Relaxed structures from a DFT study of these cases:
- an O vacancy near the interface of amorphous HfO2 on amorphous In3GaZn2O8
- an O vacancy with added N near the interface of amorphous HfO2 on amorphous In3GaZn2O8

They can include metastable forms and reference structures, such as a clean host or a free molecule. Learned potentials proposed many of the starting structures, and made any amorphous part.

A periodic cell (Ga10Hf40In30NO159Zn20, charge +1), relaxed in r2SCAN:
260
Lattice="11 0 0 0 11 0 0 0 26.6804" pbc="T T T"
O 4.339 5.735 0.333
In 1.72 9.258 0.28
O 5.079 10.989 0.513
Ga 0.835 4.083 0.744
O 3.468 8.256 0.735
O 10.509 5.395 0.914
In 9.623 1.831 0.955
Zn 5.078 1.863 1.068
O 0.394 7.789 1.135
O 6.993 5.288 1.438
Zn 6.906 7.386 1.433
O 7.423 9.647 1.49
O 8.852 7.335 1.606
In 9.628 9.378 1.809
O 0.575 2.613 1.91
O 0.715 10.202 1.933
In 1.871 0.951 2.023
O 1.937 5.034 2.002
In 4.863 9.493 1.969
In 3.662 6.489 2.12
Zn 7.23 0.399 2.299
In 8.879 5.253 2.334
O 3.571 2.157 2.399
Ga 0.732 6.452 2.406
O 9.245 0.395 2.482
O 6.404 2.244 2.532
Zn 5.927 4.095 2.467
O 9.132 3.186 2.757
O 5.386 7.594 2.773
O 3.142 10.405 2.957
Zn 3.024 3.783 3.303
O 2.121 7.32 3.302
O 4.598 5 3.478
O 5.802 10.682 3.555
O 10.521 5.883 3.671
In 1.574 9.229 3.748
Zn 4.292 0.876 3.793
O 10.291 9.069 3.909
Zn 7.76 2.403 3.967
In 10.989 3.405 3.965
O 0.709 1.28 4.234
O 7.901 5.601 4.235
In 9.978 0.116 4.512
In 5.785 6.55 4.664
In 9.257 7.353 4.679
O 1.868 3.86 4.833
O 8.035 0.661 4.948
O 7.297 8.062 4.894
In 6.662 9.915 5.329
O 3.534 1.356 5.448
O 9.801 3.634 5.642
O 7.067 3.058 5.675
O 3.873 6.859 5.729
Ga 8.095 4.62 5.843
O 1.9 9.175 5.812
In 1.571 1.3 6.189
In 2.633 5.215 6.23
O 6.322 5.454 6.352
O 4.766 9.681 6.354
O 10.742 0.051 6.503
O 9.917 7.937 6.558
Ga 3.416 8.408 6.593
Ga 4.267 0.401 6.849
Zn 5.505 3.55 6.85
In 7.65 1.401 6.962
Zn 0.341 9.169 6.96
O 7.5 10.323 7.206
O 5.585 1.533 7.401
O 8.82 5.317 7.433
O 3.83 4.163 7.513
O 1.021 5.526 7.455
In 10.562 3.981 7.669
O 2.742 0.351 7.852
O 0.874 2.298 7.917
Ga 9.168 7.053 7.942
O 9.094 2.298 8.093
Zn 6.469 6.008 8.149
O 2.995 8.055 8.402
In 10.36 0.558 8.53
O 6.384 4.024 8.794
O 7.569 7.537 8.762
O 0.561 9.721 8.86
Zn 1.438 6.66 8.981
In 7.062 9.649 9.096
Zn 2.156 2.01 9.348
O 10.425 6.981 9.294
Zn 5.439 1.263 9.396
In 2.682 9.898 9.45
In 4.381 4.422 9.553
O 4.973 10.335 9.601
O 7.304 1.094 9.689
O 9.113 9.976 9.708
In 8.031 3.295 9.784
O 10.034 4.222 9.807
O 5.363 6.373 9.768
O 4.037 2.415 9.886
O 2.71 5.616 10.197
Ga 10.551 8.742 10.24
O 10.47 1.181 10.477
O 2.354 0.483 10.73
In 3.774 7.339 10.687
O 1.357 7.904 10.723
Ga 9.797 5.862 10.823
In 7.019 7.014 11.054
In 8.578 0.479 11.222
O 1.695 2.982 11.157
O 6.681 9.083 11.182
O 8.021 5.195 11.287
O 9.164 7.617 11.322
In 10.647 3.015 11.581
O 3.545 9.14 11.599
Ga 5.165 10.108 11.577
Zn 0.775 0.305 11.748
O 8.522 2.583 11.753
In 3.599 1.933 11.921
O 4.102 4.068 12.096
In 2.089 4.814 12.083
O 10.828 9.63 12.052
O 5.47 0.888 12.23
O 10.918 5.205 12.184
O 5.277 6.809 12.464
In 1.335 8.263 12.786
Zn 8.169 4.017 13.023
O 10.899 1.437 13.078
In 9.133 8.726 13.09
O 8.203 10.7 13.101
Ga 5.036 5.145 13.222
O 2.29 6.465 13.455
O 2.688 0.999 13.586
O 5.227 9.868 13.668
O 6.456 4.166 13.816
O 1.347 3.855 13.936
O 10.658 7.446 13.901
O 7.662 7.652 14.02
Zn 5.802 8.023 13.954
Hf 6.334 0.477 14.22
Zn 3.41 10.31 14.348
Zn 9.67 0.707 14.437
Hf 0.135 5.533 14.423
N 9.557 4.026 14.465
Hf 1.247 1.96 14.602
O 2.166 8.808 14.689
O 4.367 5.378 14.981
O 5.183 1.991 15.08
O 10.116 2.787 15.155
O 8.04 0.599 15.389
Hf 3.084 6.993 15.382
O 0.365 0.159 15.468
Zn 8.321 6.857 15.583
O 4.832 8.035 15.655
Hf 5.788 3.95 15.768
O 1.526 5.815 15.98
O 2.373 2.373 16.232
O 9.964 5.989 16.2
O 5.815 10.812 16.16
O 3.061 10.76 16.27
O 7.097 5.421 16.372
O 7.375 2.857 16.497
Hf 9.103 3.989 16.586
Hf 1.298 9.811 16.659
Hf 4.289 1.26 16.841
O 7.587 7.994 17.045
Hf 5.746 8.993 17.191
Hf 7.742 0.977 17.326
O 4.565 3.462 17.309
O 2.422 7.888 17.287
O 10.738 8.349 17.366
O 0.071 4.103 17.562
Hf 0.621 6.497 17.707
O 9.422 10.743 17.682
Hf 1.987 3.376 17.893
O 9.269 2.174 18.144
O 5.882 1.311 18.309
Hf 7.029 6.108 18.348
O 8.592 4.77 18.358
O 5.251 7.43 18.404
Hf 8.987 8.869 18.361
O 4.438 9.945 18.515
O 7.169 10.066 18.518
O 1.261 10.712 18.459
O 3.327 1.93 18.671
O 2.138 5.223 18.744
O 0.88 2.183 19.123
Hf 10.47 0.613 19.218
O 5.921 4.866 19.288
Hf 5.198 3.046 19.429
Hf 3.555 8.192 19.381
Hf 10.057 3.719 19.472
O 10.659 5.898 19.517
O 8.296 7.25 19.511
O 1.442 7.749 19.731
O 9.988 9.53 19.996
Hf 5.862 10.731 20.043
Hf 2.477 0.718 20.094
O 6.805 2.492 20.471
O 4.486 1.074 20.727
O 9.794 1.968 20.677
Hf 1.503 5.809 20.668
O 3.589 6.624 20.67
O 2.679 9.741 20.73
O 8.743 4.513 20.81
O 5.044 9.065 20.897
O 0.606 0.22 20.998
O 4.266 3.721 21.135
O 0.481 4.009 21.054
Hf 9.261 6.384 21.167
Hf 0.671 9.108 21.205
O 7.294 10.688 21.391
O 2.269 1.948 21.729
O 0.074 7.007 21.888
Hf 7.454 3.496 21.996
Hf 0.28 2.154 22.097
O 7.997 7.65 22.106
Hf 4.38 5.521 22.224
O 6.398 5.228 22.375
O 2.242 5.661 22.554
Hf 3.883 9.147 22.599
Hf 4.127 2.169 22.655
Hf 8.178 9.564 22.681
O 1.94 8.582 22.822
O 10.197 9.426 22.798
O 4.176 0.045 23.114
O 8.845 5.424 23.122
O 6.172 2.366 23.248
O 8.892 2.63 23.262
O 4.792 7.386 23.276
O 4.022 4.071 23.621
O 0.585 0.685 23.73
O 0.433 3.26 23.818
Hf 7.241 6.616 23.822
Hf 1.337 6.888 23.852
O 7.254 8.678 24.281
O 8.607 10.947 24.262
Hf 9.723 4.21 24.537
O 3.206 1.849 24.562
Hf 7.509 1.72 24.688
Hf 10.493 10.257 24.706
O 6.122 0.205 24.925
O 10.912 5.921 24.913
O 3.734 9.206 24.862
O 5.737 5.795 24.998
O 2.79 6.319 25.067
O 0.576 8.515 25.25
Hf 4.117 0.127 25.265
Hf 1.171 1.898 25.28
O 8.04 3.527 25.484
O 8.368 6.303 25.531
Hf 3.867 4.311 25.599
Hf 4.474 7.389 25.607
Hf 7.264 9.906 26.099
O 10.845 0.565 26.215
O 10.593 3.126 26.197
O 9.277 9.16 26.228
O 5.303 3.135 26.337
O 2.167 3.519 26.28
Zn 6.762 4.706 26.306
Hf 10.014 7.12 26.365
O 2.385 0.317 26.518
O 7.918 0.977 26.649
O 6.034 8.289 26.575

A periodic cell (Ga10Hf40In30NO159Zn20, charge +4, net moment 1 μB), relaxed in r2SCAN:
260
Lattice="11 0 0 0 11 0 0 0 26.6804" pbc="T T T"
In 1.762 9.239 0.285
O 4.415 5.71 0.356
O 5.119 10.971 0.515
Ga 0.88 4.063 0.736
O 3.511 8.241 0.752
In 9.671 1.814 0.948
O 10.557 5.377 0.92
Zn 5.113 1.847 1.061
O 0.456 7.769 1.154
Zn 6.965 7.387 1.431
O 7.031 5.288 1.451
O 7.467 9.633 1.497
O 8.912 7.338 1.635
In 9.676 9.389 1.808
O 0.628 2.595 1.907
O 0.765 10.189 1.941
In 1.923 0.934 2.017
O 1.993 5.026 1.98
In 4.894 9.498 1.98
In 3.698 6.486 2.117
Zn 7.267 0.392 2.273
In 8.927 5.248 2.318
O 3.621 2.135 2.407
Ga 0.788 6.429 2.413
O 9.293 0.399 2.483
O 6.448 2.255 2.489
Zn 5.938 4.106 2.47
O 9.194 3.189 2.742
O 5.427 7.601 2.759
O 3.184 10.396 2.994
Zn 3.055 3.766 3.264
O 2.17 7.273 3.37
O 4.616 5.012 3.508
O 5.84 10.692 3.559
O 10.585 5.855 3.676
Zn 4.324 0.875 3.823
In 1.618 9.205 3.75
Zn 7.808 2.401 3.881
In 0.019 3.415 3.939
O 10.357 9.095 3.92
O 7.989 5.646 4.214
O 0.776 1.297 4.261
In 10.052 0.137 4.511
In 5.839 6.619 4.609
In 9.319 7.377 4.625
O 1.885 3.853 4.796
O 8.091 0.671 4.894
O 7.365 8.104 4.884
In 6.694 9.936 5.321
O 3.675 1.4 5.51
O 7.103 3.102 5.569
O 9.836 3.653 5.654
Ga 8.144 4.656 5.802
O 3.956 6.972 5.794
O 1.91 9.245 5.836
In 2.644 5.343 6.03
In 1.673 1.354 6.185
O 6.402 5.532 6.255
O 9.995 7.925 6.527
O 4.846 9.739 6.494
O 10.769 0.141 6.556
Zn 5.505 3.598 6.598
Ga 3.433 8.522 6.613
In 7.702 1.451 6.819
Ga 4.389 0.493 6.965
Zn 0.322 9.264 6.96
O 3.793 4.109 7.203
O 7.521 10.398 7.202
O 1.02 5.66 7.277
O 5.707 1.638 7.516
O 8.86 5.261 7.511
In 10.705 4.056 7.584
O 2.778 0.414 7.832
Ga 9.233 7.047 7.892
O 0.892 2.353 7.95
Zn 6.396 6.198 8.009
O 9.035 2.286 8.112
O 2.933 8.202 8.448
O 6.335 4.178 8.49
In 10.408 0.72 8.581
O 7.629 7.579 8.624
Zn 1.428 6.728 8.836
In 6.933 9.553 8.983
O 0.449 9.79 8.956
In 4.388 4.454 9.189
In 8.139 3.789 9.341
O 10.475 7.148 9.315
In 2.655 10.098 9.433
Zn 5.601 1.593 9.514
Zn 2.09 2.262 9.459
O 5.148 10.675 9.589
O 5.388 6.427 9.696
O 8.855 10.251 9.736
O 10.146 4.339 9.824
O 2.752 5.518 9.769
O 3.992 2.573 9.945
Ga 10.193 8.911 10.15
O 7.151 2.295 10.504
In 3.741 7.371 10.489
O 10.338 1.354 10.586
O 2.237 0.674 10.697
Ga 9.779 5.94 10.822
O 6.477 8.981 11.02
O 7.95 5.163 11.095
O 1.636 7.257 11.073
In 8.402 0.784 11.21
In 6.898 6.971 11.19
O 1.553 3.14 11.282
O 9.028 7.661 11.26
O 3.462 9.264 11.328
Ga 5.122 10.181 11.504
Zn 0.671 0.31 11.693
In 1.97 5.142 11.71
O 10.867 9.534 11.827
In 10.611 3.053 11.926
In 3.502 2.006 11.985
Zn 7.312 3.576 12.229
O 5.429 0.94 12.254
O 3.747 4.093 12.302
O 10.779 5.31 12.283
O 5.027 6.768 12.423
O 8.764 2.422 12.692
In 1.389 8.343 12.785
In 9.056 8.822 13.039
O 8.073 10.687 12.962
O 0.114 1.184 13.309
Ga 4.798 5.144 13.272
O 2.838 0.706 13.541
O 5.253 9.78 13.497
O 2.09 6.295 13.615
O 6.331 4.218 13.706
O 7.538 7.546 13.706
O 10.613 7.766 13.939
Zn 5.684 7.954 13.873
Zn 9.342 1.051 14.138
O 0.402 3.767 14.147
Hf 6.272 0.414 14.188
Hf 0.084 5.878 14.332
Zn 3.602 10.082 14.452
O 2.279 8.681 14.654
Hf 1.457 1.088 14.901
O 5.171 1.938 15.067
N 0.207 2.887 15.121
O 4.276 5.296 15.079
O 7.97 0.455 15.373
O 9.917 2.659 15.361
O 9.448 5.535 15.417
Zn 7.904 6.74 15.377
Hf 3.03 6.891 15.436
O 4.809 7.959 15.613
O 0.284 10.653 15.589
Hf 5.72 3.856 15.721
O 1.272 5.957 16.027
O 5.582 10.664 16.017
O 2.5 2.356 16.171
O 2.847 10.825 16.194
O 7.371 2.779 16.381
O 6.975 5.317 16.449
Hf 8.927 4.015 16.663
Hf 4.273 1.213 16.852
Hf 1.282 9.565 16.867
O 7.582 7.904 16.965
Hf 5.733 8.932 17.161
Hf 7.784 0.933 17.322
O 4.646 3.368 17.326
O 2.491 7.801 17.345
O 10.713 8.133 17.434
O 0.008 4.194 17.573
O 9.419 10.686 17.745
Hf 1.905 3.29 17.835
Hf 0.79 6.447 17.972
O 9.176 2.167 18.194
O 5.903 1.233 18.258
O 8.608 4.817 18.386
Hf 6.956 6.082 18.408
O 5.258 7.38 18.403
Hf 8.956 8.777 18.364
O 7.139 9.988 18.43
O 4.411 9.898 18.46
O 1.244 10.605 18.541
O 3.279 1.881 18.658
O 2.2 5.07 18.788
O 0.791 2.116 19.023
Hf 10.433 0.542 19.29
Hf 5.181 2.977 19.448
O 5.929 4.798 19.361
Hf 10.071 3.678 19.507
O 8.262 7.21 19.526
Hf 3.629 8.135 19.474
O 10.688 5.837 19.62
O 1.51 7.624 19.731
O 10.012 9.408 19.992
Hf 5.883 10.691 20.014
Hf 2.484 0.647 20.117
O 6.804 2.389 20.441
O 4.491 1.013 20.692
O 9.8 1.922 20.709
O 3.632 6.536 20.715
O 8.759 4.466 20.829
Hf 1.558 5.689 20.792
O 2.686 9.676 20.75
O 5.054 9.02 20.871
O 0.601 0.155 21.022
O 0.531 3.909 21.054
O 4.29 3.663 21.168
Hf 9.281 6.345 21.221
Hf 0.68 9.039 21.245
O 7.347 10.612 21.311
O 2.278 1.878 21.725
O 0.134 6.942 21.92
Hf 7.46 3.404 21.971
Hf 0.286 2.078 22.148
O 8.012 7.627 22.111
Hf 4.457 5.465 22.286
O 6.465 5.165 22.396
O 2.291 5.596 22.635
Hf 3.909 9.103 22.635
Hf 4.146 2.119 22.672
Hf 8.204 9.539 22.679
O 1.972 8.537 22.843
O 10.225 9.377 22.801
O 4.228 0 23.107
O 8.928 5.443 23.137
O 6.197 2.3 23.232
O 8.916 2.61 23.256
O 4.837 7.355 23.28
O 0.616 0.641 23.742
O 4.077 4.012 23.654
O 0.469 3.22 23.825
Hf 7.296 6.592 23.848
Hf 1.381 6.858 23.916
O 8.643 10.932 24.247
O 7.298 8.655 24.286
Hf 9.763 4.183 24.545
O 3.226 1.788 24.551
Hf 7.536 1.699 24.702
Hf 10.514 10.224 24.725
O 6.16 0.175 24.928
O 10.959 5.881 24.949
O 3.766 9.171 24.865
O 5.776 5.77 24.996
O 2.838 6.29 25.114
Hf 4.158 0.092 25.273
Hf 1.214 1.861 25.294
O 0.61 8.481 25.264
O 8.078 3.511 25.482
Hf 3.913 4.291 25.628
O 8.409 6.288 25.555
Hf 4.528 7.364 25.628
Hf 7.304 9.886 26.106
O 10.884 0.53 26.223
O 10.636 3.102 26.199
O 9.316 9.142 26.237
O 5.354 3.1 26.319
O 2.217 3.476 26.287
Zn 6.804 4.685 26.322
Hf 10.062 7.099 26.387
O 2.429 0.291 26.528
O 7.961 0.953 26.65
O 6.08 8.271 26.578

A periodic cell (Ga10Hf40In30NO159Zn20, charge +4, net moment 1 μB), relaxed in r2SCAN:
260
Lattice="11 0 0 0 11 0 0 0 26.6804" pbc="T T T"
In 1.766 9.238 0.291
O 4.417 5.713 0.353
O 5.125 10.974 0.516
Ga 0.871 4.066 0.739
O 3.516 8.24 0.748
In 9.662 1.813 0.944
O 10.548 5.377 0.91
Zn 5.102 1.849 1.062
O 0.455 7.763 1.145
O 7.029 5.282 1.433
Zn 6.953 7.377 1.43
O 7.468 9.636 1.49
O 8.902 7.332 1.603
In 9.664 9.386 1.803
O 0.612 2.596 1.904
O 0.75 10.186 1.938
In 1.908 0.934 2.009
O 1.98 5.023 1.993
In 4.892 9.492 1.975
In 3.692 6.482 2.114
Zn 7.255 0.394 2.27
In 8.918 5.251 2.314
O 3.6 2.143 2.394
Ga 0.782 6.434 2.415
O 9.276 0.399 2.484
O 6.425 2.248 2.506
Zn 5.933 4.106 2.458
O 9.17 3.188 2.73
O 5.424 7.595 2.763
O 3.174 10.396 2.975
Zn 3.046 3.766 3.282
O 2.165 7.285 3.355
O 4.611 5.006 3.501
O 5.834 10.682 3.557
O 10.567 5.863 3.668
In 1.608 9.212 3.747
Zn 4.326 0.879 3.788
Zn 7.796 2.403 3.894
In 0.001 3.412 3.923
O 10.336 9.084 3.915
O 0.738 1.292 4.245
O 7.961 5.648 4.211
In 10.02 0.125 4.508
In 5.819 6.61 4.619
In 9.299 7.372 4.636
O 1.865 3.834 4.813
O 8.069 0.673 4.918
O 7.347 8.099 4.909
In 6.683 9.937 5.33
O 3.621 1.391 5.457
O 7.074 3.104 5.578
O 9.802 3.664 5.614
Ga 8.112 4.659 5.805
O 3.923 6.931 5.799
O 1.896 9.222 5.831
In 2.619 5.3 6.086
In 1.632 1.367 6.159
O 6.375 5.529 6.276
O 10.752 0.109 6.539
O 9.979 7.905 6.539
O 4.811 9.722 6.459
Zn 5.48 3.599 6.619
Ga 3.414 8.489 6.604
In 7.664 1.462 6.846
Ga 4.336 0.476 6.89
Zn 0.316 9.236 6.958
O 7.475 10.409 7.231
O 3.778 4.086 7.264
O 0.978 5.618 7.31
O 5.646 1.615 7.462
O 8.835 5.248 7.515
In 10.639 4.014 7.559
O 2.75 0.433 7.812
O 0.859 2.338 7.925
Ga 9.205 7.029 7.899
Zn 6.391 6.176 8.045
O 9.068 2.323 8.058
O 2.92 8.184 8.447
In 10.367 0.675 8.549
O 6.328 4.177 8.525
O 7.608 7.575 8.637
Zn 1.393 6.707 8.849
O 0.449 9.755 8.945
In 6.907 9.536 9.003
In 4.4 4.423 9.262
O 10.429 7.107 9.337
Zn 2.124 2.212 9.37
In 8.077 3.687 9.42
In 2.663 10.091 9.409
Zn 5.506 1.461 9.451
O 5.013 10.551 9.589
O 5.399 6.434 9.748
O 8.853 10.182 9.725
O 2.77 5.534 9.765
O 3.986 2.522 9.935
O 10.072 4.309 9.88
O 7.168 1.992 10.223
Ga 10.198 8.887 10.155
O 10.296 1.283 10.546
In 3.715 7.362 10.474
O 2.219 0.655 10.679
Ga 9.755 5.939 10.861
O 1.547 7.222 11.039
O 7.923 5.183 11.146
O 6.48 9.027 11.071
In 8.369 0.715 11.216
O 1.556 3.168 11.157
In 6.867 7.006 11.261
O 9.028 7.653 11.312
O 3.384 9.219 11.39
Ga 5.061 10.16 11.545
Zn 0.672 0.315 11.708
In 10.589 3.032 11.697
In 1.958 5.14 11.695
O 10.86 9.549 11.828
In 3.453 1.999 11.981
O 3.786 4.107 12.212
O 5.35 0.925 12.269
O 10.725 5.213 12.364
O 4.981 6.785 12.472
O 8.742 2.512 12.627
Zn 7.588 3.961 12.624
In 1.438 8.388 12.722
O 8.037 10.727 12.994
In 9.011 8.88 13.056
O 0.079 1.357 13.211
Ga 4.72 5.151 13.311
O 5.207 9.796 13.535
O 2.679 0.772 13.563
O 2.007 6.282 13.579
O 7.52 7.539 13.708
O 1.637 3.406 13.916
O 6.291 4.353 13.853
Zn 5.662 7.974 13.92
O 10.587 7.888 13.963
Hf 6.254 0.441 14.201
Zn 9.351 1.336 14.181
Hf 10.992 6.038 14.303
Zn 3.509 10.198 14.383
O 2.337 8.671 14.575
N 0.961 3.923 14.725
Hf 1.236 1.175 14.941
O 5.177 1.957 15.124
O 4.112 5.231 15.083
O 9.334 5.32 15.178
O 7.986 0.612 15.343
O 10.528 2.453 15.447
Zn 7.834 6.642 15.38
Hf 3.019 6.928 15.43
O 0.302 10.563 15.525
O 4.813 7.926 15.658
Hf 5.709 3.919 15.84
O 1.149 6.172 15.991
O 5.664 10.669 16.04
O 2.37 2.289 16.245
O 2.873 10.797 16.194
O 7.482 2.93 16.375
Hf 9.333 3.771 16.52
O 6.635 5.561 16.467
Hf 4.262 1.167 16.855
O 7.665 7.952 16.931
Hf 1.319 9.581 16.883
Hf 5.789 8.908 17.169
Hf 7.8 0.977 17.303
O 4.492 3.396 17.36
O 2.53 7.824 17.352
O 10.754 8.18 17.473
O 0.188 4.205 17.58
O 9.434 10.74 17.733
Hf 2.069 3.297 17.917
Hf 0.832 6.482 17.991
O 9.276 2.194 18.148
O 8.768 4.883 18.069
O 5.938 1.287 18.224
Hf 7.07 6.043 18.389
Hf 8.987 8.815 18.357
O 7.172 10.026 18.438
O 5.354 7.414 18.477
O 4.46 9.918 18.46
O 1.259 10.646 18.54
O 3.343 1.804 18.686
O 2.263 5.147 18.82
O 0.877 2.158 19.1
Hf 10.47 0.583 19.283
O 6.032 4.73 19.292
Hf 5.219 2.96 19.471
Hf 10.119 3.738 19.465
O 8.342 7.237 19.515
Hf 3.695 8.158 19.485
O 10.719 5.862 19.612
O 1.541 7.66 19.746
O 10.04 9.472 19.99
Hf 5.918 10.713 20.02
Hf 2.5 0.666 20.162
O 6.838 2.357 20.46
O 8.674 4.529 20.638
O 4.525 1.026 20.728
O 9.808 1.986 20.681
O 3.667 6.574 20.747
Hf 1.587 5.731 20.8
O 2.707 9.7 20.763
O 5.081 9.054 20.891
O 0.609 0.191 21.041
O 0.502 3.973 21.077
O 4.313 3.685 21.157
Hf 9.306 6.348 21.196
Hf 0.695 9.066 21.242
O 7.37 10.61 21.327
O 2.295 1.922 21.752
O 0.152 6.966 21.917
Hf 7.537 3.421 21.951
Hf 0.287 2.115 22.145
O 8.045 7.613 22.112
Hf 4.475 5.476 22.298
O 6.478 5.16 22.38
O 2.311 5.606 22.641
Hf 3.924 9.117 22.644
Hf 4.173 2.135 22.682
Hf 8.223 9.528 22.683
O 1.987 8.555 22.848
O 10.242 9.381 22.804
O 4.222 0.016 23.12
O 8.925 5.356 23.054
O 6.238 2.328 23.21
O 8.967 2.593 23.237
O 4.86 7.363 23.289
O 0.615 0.66 23.741
O 4.093 4.019 23.658
O 0.489 3.241 23.831
Hf 7.306 6.572 23.826
Hf 1.396 6.874 23.911
O 8.651 10.919 24.248
O 7.307 8.638 24.283
Hf 9.773 4.197 24.547
O 3.244 1.808 24.57
Hf 7.555 1.69 24.675
Hf 10.53 10.231 24.723
O 6.165 0.182 24.919
O 10.971 5.891 24.93
O 3.783 9.175 24.866
O 5.792 5.771 24.993
O 2.848 6.297 25.114
Hf 4.162 0.1 25.279
Hf 1.217 1.871 25.291
O 0.62 8.487 25.266
O 8.076 3.503 25.451
O 8.453 6.241 25.492
Hf 3.903 4.294 25.63
Hf 4.543 7.365 25.621
Hf 7.309 9.887 26.097
O 10.889 0.536 26.225
O 10.63 3.103 26.194
O 9.319 9.137 26.228
O 5.346 3.114 26.336
O 2.21 3.485 26.295
Zn 6.799 4.658 26.31
Hf 10.068 7.103 26.376
O 2.43 0.288 26.529
O 7.962 0.955 26.637
O 6.087 8.273 26.579
